Relaxed structures: Ir3Ga on amorphous HfSiO4

The learned potential PET-MAD made the oxide and the electrode by melting and quenching. DFT then relaxed the atoms toward forces of 0.1 eV/Å.

A periodic stack of oxide and electrode (Ga20Hf19Ir59O76Si19), relaxed in r2SCAN:
193
Lattice="10.5 0 0 0 10.5 0 0 0 27.7555" pbc="T T T"
O 5.721 2.825 0.083
O 4.084 0.642 0.292
O 1.579 9.61 0.345
Hf 8.362 6.133 0.437
O 4.505 8.309 0.61
O 9.864 2.622 0.783
Si 5.776 3.787 1.38
O 6.901 4.968 1.388
O 9.227 10.273 1.406
O 4.26 4.472 1.455
Hf 0.86 6.56 1.681
O 2.963 6.456 1.962
Si 1.716 9.709 1.967
O 9.67 5.545 2.082
O 7.887 7.466 2.206
Si 4.66 8.834 2.21
O 5.96 9.78 2.346
Hf 9.881 1.569 2.35
O 1.597 4.387 2.438
O 0.702 8.475 2.415
O 1.163 0.647 2.542
O 3.226 9.525 2.484
Si 3.122 4.934 2.574
O 5.996 2.901 2.703
Hf 7.88 9.43 2.678
O 8.032 1.253 3.232
O 4.923 7.558 3.158
Hf 7.777 5.906 3.614
Si 7.179 2.559 3.775
O 8.201 3.855 3.774
O 1.071 6.458 3.777
Hf 0.139 4.627 4.036
O 0.101 2.464 4.052
O 3.709 4.701 4.052
O 8.892 9.023 4.272
Hf 0.136 8.093 4.647
O 1.329 9.678 4.638
O 9.346 6.101 4.75
Hf 1.41 1.065 4.929
O 6.498 6.311 4.988
Hf 4.822 7.367 5.139
O 4.28 9.308 5.148
O 3.218 1.677 5.194
O 6.446 2.291 5.176
O 1.467 4.378 5.501
Si 3.006 4.872 5.572
O 3.241 6.435 5.858
Hf 4.801 2.173 6.253
O 3.924 3.983 6.571
O 0.373 8.292 6.609
Si 4.187 9.557 6.738
O 0.795 0.577 6.836
O 5.126 8.243 7.136
O 4.859 0.434 7.217
O 2.706 9.36 7.365
Si 1.064 9.506 7.479
Ga 6.767 5.289 8.537
Ir 4.816 3.699 8.692
Ir 0.628 1.412 8.939
Ga 0.072 3.999 8.869
Ga 5.782 7.951 8.858
Ga 8.544 0.073 9.096
Ir 0.227 6.729 9.101
Ir 8.36 7.96 9.079
Ga 3.065 1.974 9.342
Ga 6.082 1.671 9.366
Ga 2.585 7.244 9.404
Ir 8.49 2.586 9.499
Ir 0.152 9.352 9.617
Ir 2.49 4.633 9.773
Ir 8.662 5.419 10.036
Ir 4.807 6.012 10.141
Ir 6.525 9.758 10.515
Ir 4.04 8.69 10.745
Ir 6.461 3.955 10.85
Ir 1.962 0.195 11.007
Ir 4.549 0.797 11.223
Ir 9.866 0.995 11.185
Ir 1.235 2.821 11.162
Ir 6.942 7.232 11.157
Ir 9.582 7.568 11.309
Ir 0.552 5.415 11.421
Ga 3.965 3.58 11.524
Ir 7.286 1.459 11.778
Ir 9.206 3.563 11.775
Ir 2.999 6.356 11.941
Ga 1.387 8.209 12.172
Ir 8.465 9.634 12.469
Ir 5.566 5.587 12.773
Ir 5.641 8.853 12.856
Ir 3.236 9.71 13.124
Ir 2.718 1.805 13.215
Ir 0.53 10.352 13.266
Ga 5.297 1.968 13.385
Ir 7.21 3.641 13.42
Ir 0.767 3.653 13.621
Ga 9.335 5.391 13.619
Ga 7.378 7.369 13.626
Ir 9.15 1.843 13.749
Ir 3.301 4.52 13.78
Ir 1.324 6.18 14.001
Ir 9.819 7.93 14.024
Ir 3.778 7.215 14.233
Ir 6.775 0.128 14.332
Ir 4.239 0.642 15.249
Ir 5.337 3.83 15.232
Ir 7.258 5.544 15.176
Ir 9.245 10.237 15.185
Ir 0.723 1.539 15.311
Ga 2.111 9.678 15.324
Ir 5.398 8.786 15.49
Ir 7.324 2.263 15.671
Ir 2.945 2.816 15.712
Ir 9.574 3.58 15.693
Ir 8.049 8.117 16.077
Ir 9.708 6.07 16.197
Ir 4.952 6.274 16.37
Ir 2.304 6.566 16.371
Ir 0.285 8.349 16.468
Ir 6.966 10.484 16.998
Ir 5.141 2.321 17.318
Ir 9.419 1.542 17.38
Ir 1.268 0.14 17.527
Ir 1.097 2.857 17.502
Ir 3.336 4.55 17.53
Ir 7.421 6.115 17.685
Ir 4.415 10.175 17.71
Ga 2.678 8.49 17.807
Ga 5.996 8.169 17.92
Ga 9.265 9.658 17.891
Ga 0.932 5.303 18.01
Ir 9.209 4.181 18.114
Ga 7.338 2.406 18.356
Ga 3.036 1.674 18.499
Ga 5.596 4.68 18.553
O 9.004 7.651 20.174
Hf 7.62 6.17 20.323
O 5.621 5.307 20.44
O 8.689 4.588 20.761
O 0.018 9.755 20.867
Si 9.938 8.304 21.319
O 2.27 1.603 21.503
O 0.669 7.308 21.68
Hf 0.48 0.892 21.847
O 9.745 2.387 21.823
Si 9.364 3.932 22.087
Hf 4.499 5.181 22.085
O 2.656 5.768 22.057
O 7.058 6.962 22.052
O 4.279 3.26 22.203
O 0.21 4.77 22.42
Si 3.387 1.977 22.627
Si 1.162 6.071 22.599
O 9.093 8.501 22.693
O 4.303 0.681 22.887
O 6.637 9.382 23.028
Si 7.572 8.082 23.091
O 8.283 4.038 23.305
O 6.954 1.756 23.621
O 0.611 0.281 23.671
O 5.254 5.936 23.746
O 2.594 2.304 24.021
Hf 5.783 0.288 24.054
O 1.131 6.437 24.19
Si 7.473 3.089 24.357
O 7.628 7.608 24.652
O 3.51 4.55 24.828
O 6.185 3.863 24.991
Si 5.066 5.033 25.064
Si 1.032 10.439 25.174
Si 2.615 3.29 25.299
O 2.614 10.368 25.438
O 8.457 2.632 25.543
O 0.461 8.922 25.598
O 1.103 3.66 25.67
O 5.665 9.07 25.716
O 5.135 1.041 25.849
Hf 1.08 7.04 26.023
Si 7.139 8.365 26.004
O 0.166 0.798 26.295
O 2.965 7.731 26.322
O 8.215 9.5 26.47
Hf 9.968 3.133 26.628
O 5.045 5.651 26.554
O 3.332 2.763 26.659
Hf 3.921 9.653 26.733
O 9.31 4.973 26.933
Si 4.6 1.873 27.134
O 7.142 7.274 27.184
Hf 9.976 9.617 27.372
O 1.771 5.914 27.591
Hf 3.745 6.494 27.748
O 10.128 7.495 27.731

A periodic stack of oxide and electrode (Ga20Hf19Ir59O76Si19), relaxed in r2SCAN:
193
Lattice="10.5 0 0 0 10.5 0 0 0 26.7392" pbc="T T T"
O 4.407 4.131 0.171
Si 2.814 4.463 0.227
Si 6.032 4.137 0.317
O 6.402 5.724 0.261
Si 5.491 7.091 0.253
O 2.492 8.718 0.422
Si 2.013 10.265 0.356
O 2.324 6.008 0.484
O 6.387 8.353 0.66
O 9.72 6.858 0.859
Si 9.507 0.256 0.96
O 5.71 0.641 0.976
O 2.967 0.722 1.308
Si 2.76 7.351 1.314
O 0.62 10.396 1.262
O 4.364 7.082 1.464
O 2.301 3.658 1.552
O 9.435 4.155 1.641
O 8.606 9.625 1.626
O 6.602 3.52 1.702
Si 4.439 0.863 2
O 9.559 1.548 1.975
Hf 6.72 9.565 2.17
Hf 9.86 5.835 2.53
Hf 8.217 3.07 2.678
O 1.96 7.461 2.709
O 4.519 2.159 2.945
O 4.629 10.088 3.015
Si 2.149 4.029 3.099
Hf 0.739 1.091 3.222
O 7.302 0.831 3.275
O 0.944 4.995 3.397
O 2.046 2.558 3.841
O 3.539 4.552 3.844
O 8.317 4.979 3.781
O 6.604 8.462 3.809
O 10.109 7.288 4.12
O 1.188 9.958 4.065
O 9.909 2.048 4.425
O 3.907 7.862 4.438
O 7.158 2.932 4.586
Hf 1.68 7.964 4.698
Si 7.035 1.312 4.774
Hf 4.099 2.592 4.814
Hf 4.144 5.988 5.137
Hf 4.252 9.79 5.059
O 5.524 1.06 5.282
Si 6.712 8.046 5.35
O 6.264 6.471 5.535
O 3.132 1.029 5.596
Hf 7.596 4.69 5.621
Si 9.455 7.335 5.599
O 2.42 6.329 5.815
O 8.215 8.346 5.808
O 8.135 0.868 5.884
O 5.163 4.127 5.907
Si 9.447 1.866 5.983
O 8.986 5.94 6.214
O 2.626 9.224 6.177
O 5.737 9.018 6.26
O 0.201 7.989 6.401
O 8.923 3.29 6.598
O 0.166 1.147 6.788
Hf 1.988 0.401 7.238
Ga 5.005 3.728 7.916
Ga 10.403 7.763 8.242
Ga 6.077 9.781 8.192
Ir 2.879 2.811 8.53
Ir 7.54 1.338 8.811
Ga 2.806 7.229 8.822
Ir 9.173 3.405 8.876
Ir 10.271 0.835 9.028
Ir 4.902 1.503 9.353
Ir 0.237 5.534 9.448
Ir 5.521 5.654 9.441
Ir 8.451 9.499 9.382
Ir 8.064 5.712 9.55
Ir 4.061 9.259 9.579
Ir 1.317 9.066 9.696
Ir 2.849 5.057 9.914
Ir 2.427 0.781 9.974
Ir 6.691 3.444 10.009
Ir 6.583 7.858 10.104
Ir 0.938 3.084 10.165
Ir 9.576 7.556 10.664
Ir 6.406 10.387 10.769
Ga 8.779 1.852 10.996
Ir 4.243 7.085 11.184
Ir 9.37 4.275 11.329
Ir 1.525 6.88 11.328
Ir 10.061 10.157 11.332
Ir 3.199 2.748 11.486
Ir 4.898 4.569 11.648
Ga 7.584 6.391 11.951
Ga 4.118 10.233 11.992
Ir 5.658 2.005 12.103
Ir 1.122 1.508 12.334
Ir 1.788 9.374 12.44
Ir 1.246 4.315 12.456
Ir 6.163 8.608 12.709
Ir 7.84 0.423 12.849
Ir 7.225 4.047 12.776
Ga 8.937 8.592 12.988
Ir 10.079 6.356 13.106
Ga 2.918 6.824 13.354
Ir 9.464 2.543 13.477
Ir 5.403 6.206 13.519
Ir 3.307 1.353 13.849
Ir 3.596 4.117 13.984
Ir 10.243 10.458 13.995
Ir 5.625 0.25 14.282
Ir 3.521 9.088 14.405
Ir 7.782 6.867 14.492
Ga 7.158 2.226 14.583
Ir 1.005 8.178 14.684
Ir 1.218 2.761 14.76
Ir 9.026 4.648 14.834
Ir 1.4 5.455 14.805
Ir 6.381 4.565 15.267
Ir 5.792 8.394 15.321
Ga 7.997 9.718 15.276
Ir 1.779 0.117 15.634
Ir 4.773 2.456 15.736
Ir 3.909 6.452 15.76
Ir 9.949 6.73 16.231
Ir 2.822 4.149 16.568
Ir 10.058 9.305 16.616
Ir 4.395 10.387 16.632
Ir 8.411 2.697 16.68
Ir 0.172 4.202 16.877
Ir 2.475 8.433 16.933
Ir 6.546 6.567 17.026
Ir 0.214 1.593 17.136
Ga 6.413 1.347 17.221
Ga 2.844 1.811 17.342
Ga 5.008 4.722 17.492
Ga 1.671 6.181 17.536
Ir 6.985 9.464 17.548
Ga 8.298 4.943 17.622
Ga 4.769 8.095 17.849
Ga 8.565 7.708 18.164
Ga 8.749 0.566 18.27
Ga 1.348 10.154 18.251
Hf 10.13 3.071 19.418
O 8.718 4.58 19.701
O 9.098 1.458 20.132
O 8.545 7.209 20.17
O 1.163 2.9 20.539
O 6.355 5.543 20.688
Si 7.94 5.638 20.657
O 3.203 4.357 21.298
O 6.947 0.873 21.41
Si 8.437 1.473 21.671
O 5.315 2.925 21.74
Si 2.012 3.442 21.845
Si 9.051 7.484 21.791
Hf 4.999 4.867 22.034
O 0.105 7.783 21.969
O 8.638 5.91 22.124
O 8.395 3.014 22.204
Si 5.762 1.517 22.317
O 4.576 0.452 22.52
O 0.959 4.388 22.649
O 8.105 8.511 22.577
O 9.215 0.561 22.737
O 2.43 2.246 22.904
O 3.924 6.213 23.191
O 1.223 10.189 23.239
O 5.678 8.142 23.342
O 6.319 4.795 23.552
Hf 1.136 8.161 23.635
Hf 3.033 0.524 23.742
O 6.517 1.896 23.776
Si 7.135 8.535 23.911
O 3.14 8.621 23.949
Hf 7.747 3.678 24.037
Si 4.362 7.503 24.023
Hf 10.21 0.506 24.429
O 10.056 2.506 24.52
Hf 0.511 4.272 24.509
O 0.696 6.433 24.665
O 7.006 9.942 24.7
O 10.196 8.785 24.88
O 9.096 4.971 24.989
O 7.704 7.448 24.95
O 4.331 0.832 25.264
O 1.673 0.357 25.645
Hf 6.177 0.992 25.575
O 4.684 7.218 25.6
O 2.06 3.917 25.679
Hf 9.451 6.931 25.66
O 6.717 3.139 25.93
O 9.105 0.59 26.206

A periodic stack of oxide and electrode (Ga20Hf19Ir59O76Si19), relaxed in r2SCAN:
193
Lattice="10.5 0 0 0 10.5 0 0 0 26.775" pbc="T T T"
O 9.21 8.04 0.019
O 9.373 0.482 0.095
Hf 6.129 2.979 0.127
O 4.131 10.345 0.099
O 5.428 6.507 0.521
O 6.326 8.906 0.502
O 2.108 8.375 0.747
O 4.264 4.038 0.828
Si 5.602 10.322 0.797
Hf 2.387 10.447 1.104
O 9.257 5.919 1.389
O 2.468 6.043 1.372
Si 5.883 7.666 1.493
O 0.47 3.76 1.563
Si 9.464 0.632 1.736
Hf 2.377 3.748 1.823
O 6.828 3.76 1.889
O 2.647 1.727 2.069
O 0.532 0.287 2.151
O 8.609 9.854 2.232
O 5.586 0.264 2.325
O 9.027 2.055 2.322
O 4.579 8.148 2.298
O 7.131 7.304 2.393
Hf 8.948 7.949 2.437
Hf 9.254 4.079 2.525
Hf 2.617 7.507 2.796
O 2.8 9.612 2.974
O 0.612 7.985 3.097
Si 6.249 4.017 3.452
O 5.489 5.483 3.492
O 2.484 4.262 3.664
O 10.156 5.204 3.888
Hf 1.655 0.687 3.968
O 5.331 2.852 4.043
Hf 4.87 9.841 3.961
O 7.683 4.159 4.259
O 3.455 6.798 4.416
O 9 8.183 4.399
O 0.999 2.385 4.61
Si 5.073 6.59 4.649
O 5.584 8.133 4.686
Si 0.072 8.342 4.652
O 3.45 0.61 4.813
Si 1.953 3.634 5.084
O 0.611 9.821 5.09
O 5.947 0.294 5.354
Si 0 5.674 5.413
O 0.687 7.157 5.532
Hf 4.736 2.018 5.861
O 3.148 3.132 5.99
O 1.108 4.665 5.982
O 5.756 5.928 5.989
O 9.135 5.707 6.231
Hf 7.438 4.596 6.415
O 5.982 3.286 6.697
Ga 6.264 10.22 7.12
Ga 0.635 10.233 7.211
Ga 6.058 6.889 7.645
Ir 8.472 6.253 8.323
Ir 7.679 8.782 8.436
Ir 2.741 9.954 8.394
Ir 8.448 3.361 8.612
Ir 4.702 0.929 8.652
Ir 9.944 1.212 8.722
Ir 10.232 8.393 8.653
Ir 5.782 3.276 8.785
Ir 2.494 4.735 8.822
Ir 4.905 8.67 8.817
Ir 7.399 1.088 8.925
Ir 2.468 7.52 9.058
Ir 0.395 6.02 9.257
Ir 2.35 1.795 9.516
Ir 0.399 3.474 9.498
Ir 4.676 5.906 9.493
Ir 6.972 6.924 10.193
Ir 1.077 10.053 10.222
Ir 8.946 9.87 10.367
Ir 3.88 3.674 10.642
Ir 8.886 4.9 10.579
Ga 6.256 9.742 10.642
Ir 5.765 1.835 10.955
Ir 6.325 4.558 11.037
Ga 2.245 5.986 11.136
Ir 3.946 7.951 11.178
Ir 3.583 0.175 11.251
Ga 10.197 7.44 11.269
Ir 10.038 1.497 11.399
Ir 1.583 3.143 11.808
Ir 7.923 2.885 12.117
Ir 7.919 8.11 12.227
Ir 1.815 8.903 12.383
Ir 7.61 0.346 12.642
Ir 0.199 5.256 12.581
Ir 5.639 6.502 12.65
Ga 9.915 9.735 12.677
Ir 3.793 2.241 12.845
Ir 8.04 5.435 12.916
Ir 3.369 4.903 13.044
Ir 5.441 9.295 13.044
Ir 1.569 0.935 13.197
Ga 10.119 2.871 13.442
Ir 5.941 3.885 13.606
Ir 3.618 7.517 13.776
Ga 1.253 6.899 14.009
Ir 5.567 1.134 14.195
Ir 3.257 9.975 14.436
Ir 1.991 3.213 14.549
Ir 9.273 7.177 14.456
Ga 6.854 7.689 14.548
Ir 7.993 2.206 14.682
Ir 0.619 9.4 14.789
Ga 8.62 10.186 14.948
Ir 9.401 4.648 15.033
Ir 4.817 5.749 15.233
Ir 0.094 1.461 15.452
Ir 4.472 3.201 15.658
Ir 4.953 8.488 15.914
Ir 6.935 4.335 16.069
Ir 2.419 7.924 16.103
Ir 4.42 0.617 16.45
Ir 0.462 6.349 16.39
Ga 2.81 5.278 16.496
Ir 7.964 8.433 16.724
Ir 0.832 3.832 16.793
Ir 1.889 10.389 16.839
Ga 6.419 2.063 16.888
Ga 8.937 3.07 17.041
Ga 8.629 6.05 17.027
Ga 6.179 6.631 17.1
Ir 8.49 0.634 17.241
Ga 2.668 2.231 17.151
Ga 10.342 8.898 17.213
Ga 6.263 9.951 17.557
Ga 0.264 1.384 18.002
O 2.75 1.929 20.075
O 3.416 8.183 20.354
O 5.294 3.016 20.52
O 4.835 0.356 20.601
Si 4.231 1.85 20.72
O 7.985 2.391 21.005
O 1.908 5.879 21.093
Si 3.158 6.889 21.227
O 10.329 1.069 21.446
O 4.531 6.032 21.367
Hf 1.637 1.56 21.684
Hf 4.11 9.457 21.74
O 8.106 9.595 21.916
Hf 6.59 3.198 21.994
Hf 8.573 0.945 22.184
O 2.133 10.117 22.202
O 5.786 8.52 22.306
O 3.76 1.898 22.361
O 1.607 3.511 22.38
Si 1.383 5.096 22.419
O 6.894 5.325 22.378
Si 5.331 5.673 22.715
O 2.963 7.623 22.745
O 10.415 5.577 22.788
Si 7.238 8.722 22.947
O 6.481 1.467 23.049
O 4.889 4.151 23.103
O 8.088 7.454 23.42
O 8.405 3.489 23.587
Hf 8.644 5.588 23.582
O 2.476 5.362 23.675
O 1.734 1.476 23.907
Hf 3.38 3.157 23.938
O 4.066 9.988 23.903
O 4.886 6.588 23.977
Si 3.257 6.765 24.202
Hf 1.938 9.799 24.185
O 8.835 1.041 24.273
O 0.032 9.365 24.435
O 7.112 9.545 24.426
Hf 5.577 0.532 24.586
Si 8.84 2.565 24.879
O 4.731 2.232 25.119
O 2.441 7.894 25.105
Si 1.259 2.023 25.412
O 10.362 2.788 25.358
O 8.833 5.676 25.502
Hf 8.956 9.659 25.525
O 2.333 3.162 25.738
O 5.758 4.558 25.708
O 3.364 5.984 25.873
O 1.53 0.548 26.089
O 7.887 2.927 26.093
O 0.691 6.36 26.274
O 6.383 0.873 26.577
Si 4.683 5.292 26.642
Si 9.624 6.44 26.668
Si 2.132 6.947 26.715

A periodic stack of oxide and electrode (Ga20Hf19Ir59O76Si19), relaxed in r2SCAN:
193
Lattice="10.5 0 0 0 10.5 0 0 0 27.2622" pbc="T T T"
O 10.46 8.463 0.041
O 9.253 3.329 0.073
Hf 1.832 9.02 0.144
O 3.95 9.711 0.142
O 1.966 3.047 0.387
Si 8.911 8.687 0.378
O 5.726 7.574 0.609
O 8.549 10.266 0.648
O 1.428 0.257 0.846
Hf 7.544 4.011 0.752
O 4.453 1.593 1.1
Hf 0.11 4.235 1.101
O 2.81 7.539 1.454
O 7.196 1.94 1.704
O 8.561 7.879 1.723
Hf 2.291 1.689 1.813
Si 7.655 0.35 1.853
O 8.834 4.978 1.939
Hf 4.792 8.698 1.881
O 5.884 4.272 2.175
O 0.609 6.133 2.239
O 6.258 10.069 2.157
O 0.528 2.697 2.455
Si 1.832 7.096 2.692
O 3.391 10.034 2.689
Hf 5.442 2.355 2.868
Hf 9.227 6.741 3.148
O 1.198 8.591 3.075
O 8.607 0.268 3.21
O 3.482 2.799 3.171
O 4.753 7.438 3.509
Si 2.189 9.748 3.729
O 1.655 0.8 3.842
Hf 5.767 5.59 3.888
O 7.492 6.236 3.935
O 2.406 6.388 4.073
Hf 10.335 1.915 4.243
O 8.648 2.883 4.315
O 9.194 8.352 4.387
O 5.052 1.284 4.572
O 6.152 3.676 4.598
Si 8.749 9.867 4.61
O 10.144 5.72 4.877
O 2.658 9.202 5.136
Hf 3.163 2.283 5.155
O 1.146 3.023 5.259
O 9.838 0.298 5.366
Si 7.496 3.189 5.4
O 7.307 9.749 5.387
Hf 3.847 7.64 5.466
O 3.383 4.156 5.631
Hf 1.634 5.108 5.629
O 5.534 6.473 5.791
O 7.131 1.937 6.31
O 8.1 4.396 6.286
Si 9.295 5.482 6.273
O 5.058 8.999 6.307
Hf 5.775 0.523 6.478
Hf 6.929 8.008 6.498
O 2.529 6.624 6.716
O 3.884 1.374 6.794
O 8.575 6.811 6.836
O 0.078 4.851 7.101
Ir 10.012 9.866 8.272
Ga 2.1 7.338 8.434
Ga 10.039 3.511 8.533
Ga 3.427 1.299 8.661
Ir 7.277 9.358 8.735
Ga 5.631 5.131 8.935
Ir 7.659 6.663 8.946
Ga 4.729 9.382 9.113
Ir 2.089 9.737 9.102
Ir 8.562 1.196 9.243
Ir 0.766 1.53 9.217
Ir 7.612 3.686 9.193
Ga 2.28 3.58 9.316
Ir 5.969 1.06 9.523
Ir 10.256 7.636 9.484
Ir 4.516 3.099 10.18
Ir 9.493 5.272 10.217
Ir 1.665 5.755 10.296
Ir 3.197 8.073 10.718
Ir 10.364 10.064 10.723
Ir 4.343 5.686 10.944
Ir 5.858 7.923 10.896
Ga 8.328 7.963 11.033
Ir 3.607 0.228 11.22
Ir 0.452 3.385 11.212
Ir 7.04 5.451 11.274
Ir 7.648 10.361 11.331
Ir 7.224 2.525 11.367
Ga 1.484 1.21 11.939
Ga 0.361 7.222 11.914
Ir 2.751 3.92 12.074
Ga 5.648 0.884 12.489
Ir 8.949 4.102 12.54
Ir 9.427 1.416 12.559
Ir 5.351 3.866 12.672
Ir 1.703 9.236 12.679
Ir 2.649 6.504 12.811
Ir 4.326 8.906 12.967
Ir 9.537 9.221 13.122
Ir 5.42 6.532 13.201
Ir 8.714 6.619 13.158
Ir 6.926 8.764 13.368
Ir 3.549 1.889 13.612
Ir 0.788 3.076 13.857
Ir 7.433 2.62 14.038
Ga 0.727 6.04 14.283
Ir 0.561 0.488 14.359
Ga 6.949 5.082 14.505
Ir 3.007 4.53 14.629
Ir 8.27 0.21 14.763
Ir 2.969 10.111 14.92
Ir 5.525 0.399 14.96
Ir 3.298 7.558 15.041
Ir 9.331 4.633 15.06
Ir 0.798 8.548 15.24
Ir 5.178 3.262 15.256
Ir 8.625 8.122 15.383
Ga 5.912 8.231 15.586
Ir 2.292 2.112 15.95
Ir 9.729 2.2 15.99
Ir 5.035 5.846 15.979
Ir 7.05 1.817 16.514
Ir 10.437 6.388 16.633
Ga 0.85 3.998 16.713
Ir 7.726 5.979 16.744
Ir 2.429 5.934 16.861
Ga 0.693 0.406 17.043
Ir 4.568 1.741 17.197
Ga 8.496 0.138 17.403
Ga 8.415 3.748 17.429
Ir 3.104 10.234 17.435
Ir 5.731 10.024 17.45
Ir 5.939 3.984 17.639
Ir 4.262 7.903 17.565
Ir 10.033 8.771 17.6
Ga 3.434 3.897 17.8
Ir 7.51 8.257 17.84
Ga 1.836 8.011 18.157
Ga 5.892 6.287 18.54
O 0.521 4.642 20.189
O 3.025 3.304 20.607
O 8.573 3.841 20.589
O 8.792 6.488 20.574
O 7.511 9.357 20.631
Si 9.58 5.089 20.854
O 5.386 0.588 21.176
Si 1.77 4.188 21.172
O 7.86 1.446 21.343
O 6.065 3.431 21.271
Si 6.927 0.115 21.469
Si 7.613 3.025 21.599
Hf 4.546 2.342 21.652
O 2.315 5.582 21.808
Hf 7.87 7.773 21.798
O 1.123 3.251 22.353
O 9.881 5.142 22.426
O 6.2 7.066 22.573
O 2.123 8.119 22.62
O 7.15 9.97 22.998
Si 2.287 6.578 23.074
O 7.915 3.393 23.158
O 2.151 1.044 23.26
O 9.186 7.518 23.263
O 3.534 3.234 23.352
O 5.566 1.845 23.52
Si 1.992 2.626 23.547
Si 9.872 6.107 23.702
O 3.786 6.433 23.77
Hf 2.546 9.661 23.756
Si 5.406 6.518 23.872
O 4.45 9.562 23.978
O 6.012 4.957 24.079
O 0.983 6.24 24.056
Hf 5.943 0.137 24.449
Si 7.552 4.277 24.465
O 8.78 5.324 24.706
O 1.488 3.067 25.01
Hf 4.871 3.224 24.978
O 5.848 7.28 25.224
O 1.932 9.207 25.475
O 6.9 3.317 25.645
O 4.194 1.482 25.766
O 3.587 4.321 25.979
Si 2.039 3.958 26.283
O 6.178 0.208 26.456
O 7.943 8.111 26.462
Si 6.66 7.122 26.645
O 1.018 5.102 26.762
O 7.079 5.595 26.93
Si 4.718 0.608 27.063
